Relaxed structures from a DFT study of Al (Fm-3m); under a constant hydrostatic pressure of 8 GPa, in tension along [100]

They can include metastable forms, forms that only their symmetry keeps from distorting, and reference structures, such as a clean host or a free molecule. Many lattices were held, and may come from another functional.

The crystal (Al), relaxed in r2SCAN with its tensile strain held at 1% and its other strains free, under a hydrostatic pressure of 8 GPa:
{"group": "I4/mmm", "cell": {"a": 2.744, "c": 3.931}, "sites": [["Al", "2a", 0, 0, 0]]}

The crystal (Al), relaxed in r2SCAN with its tensile strain held at 2.5% and its other strains free, under a hydrostatic pressure of 8 GPa:
{"group": "I4/mmm", "cell": {"a": 2.732, "c": 3.99}, "sites": [["Al", "2a", 0, 0, 0]]}

The crystal (Al), relaxed in r2SCAN with its tensile strain held at 5% and its other strains free, under a hydrostatic pressure of 8 GPa:
{"group": "I4/mmm", "cell": {"a": 2.714, "c": 4.087}, "sites": [["Al", "2a", 0, 0, 0]]}

The crystal (Al), relaxed in r2SCAN with its tensile strain held at 7.5% and its other strains free, under a hydrostatic pressure of 8 GPa:
{"group": "I4/mmm", "cell": {"a": 2.699, "c": 4.184}, "sites": [["Al", "2a", 0, 0, 0]]}

The crystal (Al), relaxed in r2SCAN with its tensile strain held at 10% and its other strains free, under a hydrostatic pressure of 8 GPa:
{"group": "I4/mmm", "cell": {"a": 2.686, "c": 4.281}, "sites": [["Al", "2a", 0, 0, 0]]}

The crystal (Al), relaxed in r2SCAN with its tensile strain held at 12.5% and its other strains free, under a hydrostatic pressure of 8 GPa:
{"group": "I4/mmm", "cell": {"a": 2.674, "c": 4.379}, "sites": [["Al", "2a", 0, 0, 0]]}

The crystal (Al), relaxed in r2SCAN with its tensile strain held at 15% and its other strains free, under a hydrostatic pressure of 8 GPa:
{"group": "I4/mmm", "cell": {"a": 2.664, "c": 4.476}, "sites": [["Al", "2a", 0, 0, 0]]}

The crystal (Al), relaxed in r2SCAN with its tensile strain held at 17.5% and its other strains free, under a hydrostatic pressure of 8 GPa:
{"group": "I4/mmm", "cell": {"a": 2.653, "c": 4.573}, "sites": [["Al", "2a", 0, 0, 0]]}

The crystal (Al), relaxed in r2SCAN with its tensile strain held at 20% and its other strains free, under a hydrostatic pressure of 8 GPa:
{"group": "I4/mmm", "cell": {"a": 2.645, "c": 4.671}, "sites": [["Al", "2a", 0, 0, 0]]}

The crystal (Al), relaxed in r2SCAN with its tensile strain held at 22.5% and its other strains free, under a hydrostatic pressure of 8 GPa:
{"group": "I4/mmm", "cell": {"a": 2.639, "c": 4.768}, "sites": [["Al", "2a", 0, 0, 0]]}

The crystal (Al), relaxed in r2SCAN with its tensile strain held at 25% and its other strains free, under a hydrostatic pressure of 8 GPa:
{"group": "I4/mmm", "cell": {"a": 2.634, "c": 4.865}, "sites": [["Al", "2a", 0, 0, 0]]}

The crystal (Al), relaxed in r2SCAN with its tensile strain held at 27.5% and its other strains free, under a hydrostatic pressure of 8 GPa:
{"group": "I4/mmm", "cell": {"a": 2.628, "c": 4.963}, "sites": [["Al", "2a", 0, 0, 0]]}

The crystal (Al), relaxed in r2SCAN with its tensile strain held at 30% and its other strains free, under a hydrostatic pressure of 8 GPa:
{"group": "I4/mmm", "cell": {"a": 2.622, "c": 5.06}, "sites": [["Al", "2a", 0, 0, 0]]}

The crystal (Al), relaxed in r2SCAN with its tensile strain held at 32.5% and its other strains free, under a hydrostatic pressure of 8 GPa:
{"group": "I4/mmm", "cell": {"a": 2.617, "c": 5.157}, "sites": [["Al", "2a", 0, 0, 0]]}

The crystal (Al), relaxed in r2SCAN with its tensile strain held at 37.5% and its other strains free, under a hydrostatic pressure of 8 GPa:
{"group": "I4/mmm", "cell": {"a": 2.608, "c": 5.352}, "sites": [["Al", "2a", 0, 0, 0]]}

The crystal (Al), relaxed in r2SCAN with its tensile strain held at 40% and its other strains free, under a hydrostatic pressure of 8 GPa:
{"group": "I4/mmm", "cell": {"a": 2.603, "c": 5.449}, "sites": [["Al", "2a", 0, 0, 0]]}

The crystal (Al), relaxed in r2SCAN with its tensile strain held at 42.5% and its other strains free, under a hydrostatic pressure of 8 GPa:
{"group": "I4/mmm", "cell": {"a": 2.599, "c": 5.546}, "sites": [["Al", "2a", 0, 0, 0]]}

The crystal (Al), relaxed in r2SCAN with its tensile strain held at 35% and its other strains free, under a hydrostatic pressure of 8 GPa:
{"group": "I4/mmm", "cell": {"a": 2.612, "c": 5.255}, "sites": [["Al", "2a", 0, 0, 0]]}

The crystal (Al), relaxed in PBEsol with its tensile strain held at 1% and its other strains free, under a hydrostatic pressure of 8 GPa:
{"group": "I4/mmm", "cell": {"a": 2.755, "c": 3.948}, "sites": [["Al", "2a", 0, 0, 0]]}

The crystal (Al), relaxed in PBEsol with its tensile strain held at 2.5% and its other strains free, under a hydrostatic pressure of 8 GPa:
{"group": "I4/mmm", "cell": {"a": 2.742, "c": 4.007}, "sites": [["Al", "2a", 0, 0, 0]]}

The crystal (Al), relaxed in PBEsol with its tensile strain held at 5% and its other strains free, under a hydrostatic pressure of 8 GPa:
{"group": "I4/mmm", "cell": {"a": 2.723, "c": 4.104}, "sites": [["Al", "2a", 0, 0, 0]]}

The crystal (Al), relaxed in PBEsol with its tensile strain held at 7.5% and its other strains free, under a hydrostatic pressure of 8 GPa:
{"group": "I4/mmm", "cell": {"a": 2.707, "c": 4.202}, "sites": [["Al", "2a", 0, 0, 0]]}

The crystal (Al), relaxed in PBEsol with its tensile strain held at 10% and its other strains free, under a hydrostatic pressure of 8 GPa:
{"group": "I4/mmm", "cell": {"a": 2.693, "c": 4.3}, "sites": [["Al", "2a", 0, 0, 0]]}

The crystal (Al), relaxed in PBEsol with its tensile strain held at 12.5% and its other strains free, under a hydrostatic pressure of 8 GPa:
{"group": "I4/mmm", "cell": {"a": 2.68, "c": 4.398}, "sites": [["Al", "2a", 0, 0, 0]]}

The crystal (Al), relaxed in PBEsol with its tensile strain held at 15% and its other strains free, under a hydrostatic pressure of 8 GPa:
{"group": "I4/mmm", "cell": {"a": 2.67, "c": 4.495}, "sites": [["Al", "2a", 0, 0, 0]]}

The crystal (Al), relaxed in PBEsol with its tensile strain held at 17.5% and its other strains free, under a hydrostatic pressure of 8 GPa:
{"group": "I4/mmm", "cell": {"a": 2.659, "c": 4.593}, "sites": [["Al", "2a", 0, 0, 0]]}

The crystal (Al), relaxed in PBEsol with its tensile strain held at 20% and its other strains free, under a hydrostatic pressure of 8 GPa:
{"group": "I4/mmm", "cell": {"a": 2.651, "c": 4.691}, "sites": [["Al", "2a", 0, 0, 0]]}

The crystal (Al), relaxed in PBEsol with its tensile strain held at 22.5% and its other strains free, under a hydrostatic pressure of 8 GPa:
{"group": "I4/mmm", "cell": {"a": 2.644, "c": 4.788}, "sites": [["Al", "2a", 0, 0, 0]]}

The crystal (Al), relaxed in PBEsol with its tensile strain held at 25% and its other strains free, under a hydrostatic pressure of 8 GPa:
{"group": "I4/mmm", "cell": {"a": 2.638, "c": 4.886}, "sites": [["Al", "2a", 0, 0, 0]]}

The crystal (Al), relaxed in PBEsol with its tensile strain held at 27.5% and its other strains free, under a hydrostatic pressure of 8 GPa:
{"group": "I4/mmm", "cell": {"a": 2.632, "c": 4.984}, "sites": [["Al", "2a", 0, 0, 0]]}

The crystal (Al), relaxed in PBEsol with its tensile strain held at 30% and its other strains free, under a hydrostatic pressure of 8 GPa:
{"group": "I4/mmm", "cell": {"a": 2.626, "c": 5.082}, "sites": [["Al", "2a", 0, 0, 0]]}

The crystal (Al), relaxed in PBEsol with its tensile strain held at 32.5% and its other strains free, under a hydrostatic pressure of 8 GPa:
{"group": "I4/mmm", "cell": {"a": 2.62, "c": 5.179}, "sites": [["Al", "2a", 0, 0, 0]]}

The crystal (Al), relaxed in PBEsol with its tensile strain held at 35% and its other strains free, under a hydrostatic pressure of 8 GPa:
{"group": "I4/mmm", "cell": {"a": 2.615, "c": 5.277}, "sites": [["Al", "2a", 0, 0, 0]]}

The crystal (Al), relaxed in PBEsol with its tensile strain held at 37.5% and its other strains free, under a hydrostatic pressure of 8 GPa:
{"group": "I4/mmm", "cell": {"a": 2.61, "c": 5.375}, "sites": [["Al", "2a", 0, 0, 0]]}

The crystal (Al), relaxed in PBEsol with its tensile strain held at 42.5% and its other strains free, under a hydrostatic pressure of 8 GPa:
{"group": "I4/mmm", "cell": {"a": 2.601, "c": 5.57}, "sites": [["Al", "2a", 0, 0, 0]]}

The crystal (Al), relaxed in PBEsol with its tensile strain held at 45% and its other strains free, under a hydrostatic pressure of 8 GPa:
{"group": "I4/mmm", "cell": {"a": 2.596, "c": 5.668}, "sites": [["Al", "2a", 0, 0, 0]]}

The crystal (Al), relaxed in PBEsol with its tensile strain held at 47.5% and its other strains free, under a hydrostatic pressure of 8 GPa:
{"group": "I4/mmm", "cell": {"a": 2.592, "c": 5.766}, "sites": [["Al", "2a", 0, 0, 0]]}

The crystal (Al), relaxed in PBEsol with its tensile strain held at 50% and its other strains free, under a hydrostatic pressure of 8 GPa:
{"group": "I4/mmm", "cell": {"a": 2.588, "c": 5.863}, "sites": [["Al", "2a", 0, 0, 0]]}

The crystal (Al), relaxed in PBEsol with its tensile strain held at 40% and its other strains free, under a hydrostatic pressure of 8 GPa:
{"group": "I4/mmm", "cell": {"a": 2.606, "c": 5.473}, "sites": [["Al", "2a", 0, 0, 0]]}

The crystal (Al), relaxed in RPBE with its tensile strain held at 1% and its other strains free, under a hydrostatic pressure of 8 GPa:
{"group": "I4/mmm", "cell": {"a": 2.781, "c": 3.986}, "sites": [["Al", "2a", 0, 0, 0]]}

The crystal (Al), relaxed in RPBE with its tensile strain held at 2.5% and its other strains free, under a hydrostatic pressure of 8 GPa:
{"group": "I4/mmm", "cell": {"a": 2.768, "c": 4.045}, "sites": [["Al", "2a", 0, 0, 0]]}

The crystal (Al), relaxed in RPBE with its tensile strain held at 5% and its other strains free, under a hydrostatic pressure of 8 GPa:
{"group": "I4/mmm", "cell": {"a": 2.749, "c": 4.144}, "sites": [["Al", "2a", 0, 0, 0]]}

The crystal (Al), relaxed in RPBE with its tensile strain held at 7.5% and its other strains free, under a hydrostatic pressure of 8 GPa:
{"group": "I4/mmm", "cell": {"a": 2.732, "c": 4.243}, "sites": [["Al", "2a", 0, 0, 0]]}

The crystal (Al), relaxed in RPBE with its tensile strain held at 10% and its other strains free, under a hydrostatic pressure of 8 GPa:
{"group": "I4/mmm", "cell": {"a": 2.718, "c": 4.341}, "sites": [["Al", "2a", 0, 0, 0]]}

The crystal (Al), relaxed in RPBE with its tensile strain held at 12.5% and its other strains free, under a hydrostatic pressure of 8 GPa:
{"group": "I4/mmm", "cell": {"a": 2.706, "c": 4.44}, "sites": [["Al", "2a", 0, 0, 0]]}

The crystal (Al), relaxed in RPBE with its tensile strain held at 15% and its other strains free, under a hydrostatic pressure of 8 GPa:
{"group": "I4/mmm", "cell": {"a": 2.695, "c": 4.539}, "sites": [["Al", "2a", 0, 0, 0]]}

The crystal (Al), relaxed in RPBE with its tensile strain held at 17.5% and its other strains free, under a hydrostatic pressure of 8 GPa:
{"group": "I4/mmm", "cell": {"a": 2.684, "c": 4.637}, "sites": [["Al", "2a", 0, 0, 0]]}

The crystal (Al), relaxed in RPBE with its tensile strain held at 20% and its other strains free, under a hydrostatic pressure of 8 GPa:
{"group": "I4/mmm", "cell": {"a": 2.676, "c": 4.736}, "sites": [["Al", "2a", 0, 0, 0]]}

The crystal (Al), relaxed in RPBE with its tensile strain held at 22.5% and its other strains free, under a hydrostatic pressure of 8 GPa:
{"group": "I4/mmm", "cell": {"a": 2.669, "c": 4.835}, "sites": [["Al", "2a", 0, 0, 0]]}

The crystal (Al), relaxed in RPBE with its tensile strain held at 25% and its other strains free, under a hydrostatic pressure of 8 GPa:
{"group": "I4/mmm", "cell": {"a": 2.663, "c": 4.933}, "sites": [["Al", "2a", 0, 0, 0]]}

The crystal (Al), relaxed in RPBE with its tensile strain held at 27.5% and its other strains free, under a hydrostatic pressure of 8 GPa:
{"group": "I4/mmm", "cell": {"a": 2.657, "c": 5.032}, "sites": [["Al", "2a", 0, 0, 0]]}

The crystal (Al), relaxed in RPBE with its tensile strain held at 30% and its other strains free, under a hydrostatic pressure of 8 GPa:
{"group": "I4/mmm", "cell": {"a": 2.651, "c": 5.131}, "sites": [["Al", "2a", 0, 0, 0]]}

The crystal (Al), relaxed in RPBE with its tensile strain held at 32.5% and its other strains free, under a hydrostatic pressure of 8 GPa:
{"group": "I4/mmm", "cell": {"a": 2.645, "c": 5.229}, "sites": [["Al", "2a", 0, 0, 0]]}

The crystal (Al), relaxed in RPBE with its tensile strain held at 35% and its other strains free, under a hydrostatic pressure of 8 GPa:
{"group": "I4/mmm", "cell": {"a": 2.64, "c": 5.328}, "sites": [["Al", "2a", 0, 0, 0]]}

The crystal (Al), relaxed in RPBE with its tensile strain held at 37.5% and its other strains free, under a hydrostatic pressure of 8 GPa:
{"group": "I4/mmm", "cell": {"a": 2.635, "c": 5.427}, "sites": [["Al", "2a", 0, 0, 0]]}

The crystal (Al), relaxed in RPBE with its tensile strain held at 42.5% and its other strains free, under a hydrostatic pressure of 8 GPa:
{"group": "I4/mmm", "cell": {"a": 2.625, "c": 5.624}, "sites": [["Al", "2a", 0, 0, 0]]}

The crystal (Al), relaxed in RPBE with its tensile strain held at 45% and its other strains free, under a hydrostatic pressure of 8 GPa:
{"group": "I4/mmm", "cell": {"a": 2.621, "c": 5.723}, "sites": [["Al", "2a", 0, 0, 0]]}

The crystal (Al), relaxed in RPBE with its tensile strain held at 47.5% and its other strains free, under a hydrostatic pressure of 8 GPa:
{"group": "I4/mmm", "cell": {"a": 2.616, "c": 5.821}, "sites": [["Al", "2a", 0, 0, 0]]}

The crystal (Al), relaxed in RPBE with its tensile strain held at 50% and its other strains free, under a hydrostatic pressure of 8 GPa:
{"group": "I4/mmm", "cell": {"a": 2.612, "c": 5.92}, "sites": [["Al", "2a", 0, 0, 0]]}

The crystal (Al), relaxed in RPBE with its tensile strain held at 40% and its other strains free, under a hydrostatic pressure of 8 GPa:
{"group": "I4/mmm", "cell": {"a": 2.63, "c": 5.525}, "sites": [["Al", "2a", 0, 0, 0]]}
